Relaxed structures from a DFT study of interstitial N in SiC (P63mc); 4H polytype

They can include metastable forms, forms that only their symmetry keeps from distorting, and reference structures, such as a clean host or a free molecule. Many lattices were held, and may come from another functional. Learned potentials proposed many of the starting structures, and made any amorphous part.

A supercell with the defect (48 C, 1 N and 48 Si atoms, charge -1), relaxed in r2SCAN:
97
Lattice="9.2337 5.3311 0 -9.2337 5.3311 0 0 5.3311 10.0772" pbc="T T T"
Si -1.568 2.657 0.006
Si -3.077 5.316 0.009
Si -0.017 5.34 0
Si 1.526 8.026 0.006
Si 4.606 7.993 0.003
Si 1.454 2.685 0.07
Si 3.022 5.398 0.074
C -4.634 8.005 1.807
C -1.542 2.66 1.894
C 1.509 2.658 1.937
C -6.155 5.333 1.884
C -3.071 5.324 1.895
C -0.002 5.331 1.892
C 6.155 5.318 1.874
C 3.07 5.367 1.943
C -1.541 7.993 1.879
C 1.536 8.007 1.899
C 4.616 7.994 1.9
C -0.003 10.663 1.888
Si -0.008 1.766 2.54
Si -4.616 4.447 2.519
Si -1.539 4.44 2.526
Si 1.536 4.446 2.536
Si 4.612 4.418 2.494
Si -6.137 7.122 2.492
Si -3.111 7.124 2.476
Si -0.004 7.109 2.519
Si 6.164 7.09 2.51
Si -1.539 9.764 2.509
Si 1.54 9.784 2.519
Si 3.075 7.128 2.554
C -1.528 4.436 4.421
C 1.546 4.444 4.423
C -6.144 7.101 4.404
C -3.078 7.103 4.391
C 0.007 7.102 4.412
C 3.082 7.125 4.445
C 6.198 7.079 4.389
C -4.61 9.767 4.407
C -1.523 9.756 4.403
C 1.541 9.777 4.413
C 4.619 9.767 4.417
C 0.017 12.425 4.42
Si -3.076 5.331 5.03
Si 0.01 5.331 5.048
Si 3.092 5.336 5.042
Si -7.676 7.996 5.033
Si -4.612 7.99 5.034
Si -1.541 7.981 5.027
Si 4.669 7.973 5.011
Si 7.726 7.985 5.035
Si -3.06 10.634 5.038
Si 0.004 10.655 5.044
Si 3.076 10.659 5.041
Si 1.533 8.012 5.051
C 5.01 7.805 6.806
C 0.023 5.339 6.934
C -4.615 7.972 6.928
C -1.558 7.957 6.916
C 1.438 8.025 6.924
C -3.017 10.561 6.917
C -6.134 10.68 6.923
C 0.004 10.66 6.935
C 3.035 10.698 6.93
C 6.159 10.652 6.917
C -1.407 13.313 6.91
C 1.576 13.353 6.92
Si 6.323 8.871 7.51
Si -4.536 11.479 7.541
Si -1.532 6.207 7.557
Si 1.563 6.258 7.57
Si -3.072 8.832 7.557
Si -6.132 8.896 7.556
Si -0.075 8.88 7.561
Si -1.53 11.538 7.553
Si 4.604 11.522 7.571
Si 1.52 11.602 7.564
Si 0.061 14.231 7.556
Si 2.747 9.052 7.739
N 4.077 8.105 7.857
C 6.188 8.894 9.398
C -4.585 11.485 9.44
C -1.545 6.221 9.452
C 1.541 6.249 9.466
C -6.164 8.889 9.454
C -3.093 8.864 9.457
C -0.064 8.891 9.46
C 4.594 11.541 9.467
C -1.548 11.553 9.452
C 1.505 11.601 9.463
C 0.002 14.235 9.452
C 2.851 9.02 9.614
Si 4.515 8.032 9.735
Si 0 5.342 10.072
Si 6.149 10.642 10.06
Si -6.14 10.672 10.068
Si -1.548 13.333 10.066

A supercell with the defect (48 C, 1 N and 48 Si atoms, charge -1), relaxed in HSE06:
97
Lattice="9.2337 5.3311 0 -9.2337 5.3311 0 0 5.3311 10.0772" pbc="T T T"
Si -1.57 2.658 0.006
Si -3.083 5.323 0.002
Si -0.017 5.339 -0.001
Si 1.527 8.028 0.007
Si 4.606 7.991 0.003
Si 1.451 2.684 0.071
Si 3.019 5.4 0.075
C -4.635 8.005 1.803
C -1.544 2.66 1.895
C 1.507 2.657 1.938
C -6.154 5.333 1.882
C -3.077 5.325 1.891
C -0.003 5.329 1.892
C 6.155 5.317 1.876
C 3.068 5.367 1.945
C -1.538 7.989 1.883
C 1.536 8.007 1.901
C 4.616 7.993 1.901
C -0.004 10.663 1.888
Si -0.01 1.766 2.541
Si -4.618 4.445 2.521
Si -1.542 4.44 2.524
Si 1.535 4.445 2.535
Si 4.611 4.415 2.491
Si -6.136 7.124 2.489
Si -3.114 7.124 2.474
Si -0.003 7.107 2.521
Si 6.162 7.089 2.512
Si -1.538 9.762 2.508
Si 1.54 9.783 2.518
Si 3.074 7.127 2.555
C -1.53 4.434 4.42
C 1.544 4.443 4.423
C -6.145 7.102 4.401
C -3.079 7.1 4.391
C 0.009 7.1 4.414
C 3.082 7.122 4.445
C 6.196 7.076 4.394
C -4.61 9.764 4.406
C -1.521 9.752 4.401
C 1.54 9.775 4.412
C 4.615 9.763 4.423
C 0.015 12.424 4.422
Si -3.078 5.327 5.032
Si 0.009 5.329 5.048
Si 3.09 5.333 5.039
Si -7.677 7.995 5.032
Si -4.612 7.987 5.033
Si -1.541 7.977 5.025
Si 4.667 7.969 5.019
Si 7.724 7.984 5.039
Si -3.058 10.63 5.029
Si 0.003 10.653 5.044
Si 3.071 10.662 5.04
Si 1.535 8.01 5.051
C 4.995 7.782 6.821
C 0.023 5.339 6.935
C -1.555 7.95 6.916
C -4.615 7.969 6.928
C 1.452 8.022 6.928
C -3.003 10.549 6.909
C 6.153 10.639 6.918
C -6.135 10.675 6.923
C 0.004 10.656 6.935
C 3.017 10.718 6.923
C -1.407 13.313 6.914
C 1.572 13.358 6.92
Si 6.31 8.857 7.521
Si -4.515 11.436 7.526
Si -1.536 6.198 7.557
Si 1.563 6.256 7.572
Si -3.068 8.822 7.557
Si -6.134 8.891 7.557
Si -0.071 8.876 7.562
Si -1.525 11.538 7.553
Si 4.597 11.515 7.571
Si 1.513 11.609 7.562
Si 0.06 14.233 7.558
Si 2.747 9.074 7.742
N 4.143 8.241 7.865
C 6.206 8.891 9.411
C -4.594 11.498 9.419
C -1.547 6.222 9.452
C 1.539 6.248 9.467
C -6.162 8.889 9.455
C -3.095 8.867 9.456
C -0.064 8.889 9.46
C 4.593 11.538 9.468
C -1.548 11.552 9.451
C 1.502 11.604 9.462
C 0.005 14.237 9.454
C 2.843 9.023 9.617
Si 4.517 8.051 9.712
Si -0.002 5.342 10.072
Si 6.15 10.639 10.061
Si -6.141 10.675 10.064
Si -1.54 13.331 10.072

A supercell with the defect (48 C, 1 N and 48 Si atoms, charge -1), relaxed in PBEsol:
97
Lattice="9.2337 5.3311 0 -9.2337 5.3311 0 0 5.3311 10.0772" pbc="T T T"
Si -1.57 2.656 0.006
Si -3.076 5.316 0.007
Si 1.527 8.028 0.006
Si 4.605 7.992 0.004
Si 1.449 2.682 0.071
Si 3.022 5.404 0.076
C -4.634 8.005 1.791
C -1.542 2.66 1.895
C 1.508 2.656 1.94
C -6.155 5.333 1.882
C -3.072 5.324 1.895
C -0.001 5.329 1.891
C 6.155 5.318 1.875
C 3.071 5.368 1.946
C -1.539 7.991 1.88
C 1.536 8.007 1.899
C 4.616 7.994 1.901
C -0.003 10.662 1.887
Si -0.01 1.764 2.542
Si -4.617 4.446 2.52
Si -1.539 4.44 2.526
Si 1.536 4.445 2.535
Si 4.613 4.416 2.491
Si -6.136 7.123 2.489
Si -3.113 7.124 2.473
Si -0.003 7.107 2.519
Si 6.163 7.089 2.511
Si -1.538 9.763 2.509
Si 1.54 9.784 2.519
Si 3.074 7.129 2.556
C -1.529 4.435 4.422
C 1.546 4.444 4.423
C -6.143 7.102 4.399
C -3.08 7.102 4.387
C 0.008 7.1 4.411
C 3.08 7.125 4.446
C 6.197 7.078 4.393
C -4.61 9.766 4.404
C -1.522 9.754 4.402
C 1.541 9.777 4.411
C 4.616 9.766 4.419
C 0.016 12.425 4.422
Si -3.077 5.329 5.03
Si 0.01 5.33 5.049
Si 3.092 5.336 5.04
Si -7.676 7.996 5.031
Si -4.612 7.989 5.033
Si -1.541 7.979 5.025
Si 1.532 8.011 5.05
Si 4.666 7.973 5.015
Si 7.724 7.985 5.038
Si -3.059 10.633 5.034
Si 0.003 10.654 5.045
Si 3.074 10.662 5.039
C 4.999 7.797 6.816
C 0.025 5.34 6.936
C -4.616 7.97 6.927
C -1.558 7.951 6.914
C 1.441 8.023 6.922
C -3.008 10.552 6.913
C 6.155 10.648 6.918
C -6.133 10.68 6.923
C 0.005 10.658 6.936
C 3.029 10.71 6.924
C -1.404 13.311 6.912
C 1.577 13.357 6.918
Si 6.322 8.868 7.517
Si -4.524 11.453 7.537
Si -1.533 6.202 7.557
Si 1.566 6.259 7.571
Si -3.071 8.823 7.558
Si -6.131 8.895 7.556
Si -0.077 8.879 7.561
Si -1.529 11.538 7.554
Si 4.602 11.52 7.571
Si 1.517 11.607 7.562
Si 0.063 14.233 7.557
Si 2.735 9.069 7.742
N 4.098 8.153 7.864
C 6.193 8.892 9.404
C -4.587 11.49 9.434
C -1.546 6.221 9.452
C 1.541 6.249 9.466
C -6.163 8.889 9.454
C -3.094 8.865 9.456
C -0.065 8.89 9.458
C 4.594 11.54 9.467
C -1.548 11.552 9.452
C 1.504 11.602 9.461
C 0.002 14.236 9.452
C 2.848 9.022 9.621
Si 4.515 8.039 9.74
Si -0.001 5.342 10.071
Si 6.149 10.641 10.06
Si -6.14 10.673 10.066
Si -0.015 10.669 10.075
Si -1.544 13.332 10.068

A supercell with the defect (48 C, 1 N and 48 Si atoms, charge -1), relaxed in RPBE:
97
Lattice="9.2337 5.3311 0 -9.2337 5.3311 0 0 5.3311 10.0772" pbc="T T T"
Si -1.569 2.656 0.006
Si -3.074 5.313 0.01
Si 1.526 8.027 0.006
Si 4.605 7.993 0.003
Si 1.451 2.682 0.071
Si 3.023 5.404 0.075
C -4.633 8.005 1.792
C -1.541 2.66 1.894
C 1.509 2.657 1.94
C -6.155 5.333 1.884
C -3.07 5.324 1.897
C -0.001 5.33 1.891
C 6.155 5.318 1.874
C 3.072 5.368 1.946
C -1.54 7.992 1.879
C 1.536 8.007 1.899
C 4.616 7.995 1.901
C -0.003 10.662 1.887
Si -0.009 1.765 2.542
Si -4.616 4.447 2.519
Si -1.538 4.44 2.527
Si 1.537 4.446 2.535
Si 4.613 4.417 2.493
Si -6.136 7.122 2.49
Si -3.112 7.124 2.475
Si -0.004 7.108 2.518
Si 6.164 7.089 2.509
Si -1.539 9.764 2.509
Si 1.54 9.784 2.519
Si 3.074 7.13 2.556
C -1.528 4.436 4.422
C 1.547 4.445 4.423
C -6.142 7.102 4.401
C -3.079 7.103 4.387
C 0.007 7.101 4.41
C 3.081 7.126 4.446
C 6.199 7.078 4.389
C -4.609 9.766 4.404
C -1.523 9.756 4.402
C 1.541 9.777 4.412
C 4.618 9.767 4.416
C 0.017 12.425 4.421
Si -3.076 5.331 5.029
Si 0.011 5.33 5.049
Si 3.092 5.336 5.041
Si -7.676 7.996 5.031
Si -4.611 7.99 5.034
Si -1.542 7.98 5.025
Si 1.531 8.012 5.049
Si 4.668 7.974 5.008
Si 7.725 7.985 5.036
Si -3.061 10.635 5.037
Si 0.003 10.655 5.045
Si 3.076 10.66 5.039
C 5.008 7.805 6.804
C 0.025 5.34 6.936
C -4.616 7.971 6.928
C -1.559 7.954 6.914
C 1.435 8.023 6.92
C -3.015 10.558 6.917
C -6.133 10.68 6.923
C 0.004 10.659 6.936
C 3.036 10.702 6.926
C 6.158 10.653 6.918
C -1.405 13.312 6.911
C 1.577 13.355 6.918
Si 6.323 8.872 7.514
Si -4.534 11.472 7.544
Si -1.532 6.205 7.557
Si 1.566 6.259 7.57
Si -3.073 8.828 7.558
Si -6.131 8.897 7.556
Si -0.078 8.881 7.56
Si -1.532 11.539 7.554
Si 4.604 11.523 7.571
Si 1.52 11.603 7.563
Si 0.063 14.232 7.557
Si 2.735 9.06 7.742
N 4.074 8.104 7.858
C 6.187 8.893 9.402
C -4.584 11.486 9.444
C -1.545 6.22 9.452
C 1.542 6.249 9.466
C -6.164 8.889 9.454
C -3.093 8.864 9.457
C -0.064 8.89 9.458
C 4.595 11.541 9.467
C -1.548 11.553 9.452
C 1.505 11.601 9.461
C 0.001 14.236 9.451
C 2.852 9.021 9.622
Si 4.516 8.032 9.753
Si 0 5.342 10.071
Si 6.149 10.642 10.06
Si -6.14 10.672 10.067
Si -0.015 10.67 10.075
Si -1.547 13.333 10.066
